Relaxed crystal structures

Mn2CrO4 (C2/c), relaxed in r2SCAN:
{"group": "C2/c", "cell": {"a": 8.201, "b": 8.383, "c": 5.944, "beta": 132.14}, "sites": [["Mn", "4c", 0.25, 0.25, 0], ["Mn", "4e", 0, 0.3815, 0.25], ["Cr", "4a", 0, 0, 0], ["O", "8f", 0.0181, 0.2362, 0.0002], ["O", "8f", 0.2212, 0.0152, 0.955]]}

MnSn2O6 (Pbcn), relaxed in r2SCAN:
{"group": "Pbcn", "cell": {"a": 13.789, "b": 5.607, "c": 5.074}, "sites": [["Mn", "4c", 0, 0.1436, 0.25], ["Sn", "8d", 0.1612, 0.3287, 0.7306], ["O", "8d", 0.0829, 0.3744, 0.393], ["O", "8d", 0.0722, 0.1002, 0.9301], ["O", "8d", 0.2579, 0.1022, 0.5581]]}
